Relaxed crystal structures

Sr2GaUO6 (P21/c), relaxed in r2SCAN:
{"group": "P2_1/n", "cell": {"a": 5.765, "b": 5.767, "c": 8.141, "beta": 89.76}, "sites": [["Sr", "4e", 0.9945, 0.0244, 0.2487], ["Ga", "2c", 0, 0.5, 0], ["U", "2b", 0.5, 0, 0], ["O", "4e", 0.0641, 0.4885, 0.2414], ["O", "4e", 0.7296, 0.2874, 0.0339], ["O", "4e", 0.2114, 0.2283, 0.9666]]}

Sr2GaSbO6 (R-3), relaxed in r2SCAN:
{"group": "R-3", "cell": {"a": 5.582, "c": 13.569}, "sites": [["Sr", "6c", 0, 0, 0.2498], ["Ga", "3a", 0, 0, 0], ["Sb", "3b", 0, 0, 0.5], ["O", "18f", 0.5392, -0.0008, 0.25]]}

Sr2GaMoO6 (R-3), relaxed in r2SCAN:
{"group": "R-3", "cell": {"a": 5.574, "c": 13.433}, "sites": [["Sr", "6c", 0, 0, 0.2502], ["Ga", "3a", 0, 0, 0], ["Mo", "3b", 0, 0, 0.5], ["O", "18f", 0.5305, 0.0006, 0.249]]}

Sr2GaAsO6 (R-3), relaxed in r2SCAN:
{"group": "R-3", "cell": {"a": 5.405, "c": 13.232}, "sites": [["Sr", "6c", 0, 0, 0.25], ["Ga", "3a", 0, 0, 0], ["As", "3b", 0, 0, 0.5], ["O", "18f", 0.5035, -0.012, 0.247]]}

Sr4Mn2Ga2O11 (Cmmm), relaxed in r2SCAN:
{"group": "Cmmm", "cell": {"a": 7.748, "b": 7.643, "c": 7.651}, "sites": [["Sr", "8n", 0, 0.2579, 0.241], ["Mn", "4g", 0.2416, 0, 0], ["Ga", "4h", 0.2691, 0, 0.5], ["O", "2a", 0, 0, 0], ["O", "2b", 0.5, 0, 0], ["O", "4e", 0.25, 0.25, 0], ["O", "2c", 0.5, 0, 0.5], ["O", "4f", 0.25, 0.25, 0.5], ["O", "8o", 0.2299, 0, 0.2482]]}

Sr2GaSbO6 (C2/m), relaxed in r2SCAN:
{"group": "I2/m", "cell": {"a": 5.598, "b": 5.562, "c": 7.837, "beta": 90.01}, "sites": [["Sr", "4i", 0.5019, 0, 0.2503], ["Ga", "2a", 0, 0, 0], ["Sb", "2c", 0, 0, 0.5], ["O", "4i", 0.0478, 0, 0.25], ["O", "8j", 0.2508, 0.2502, 0.975]]}
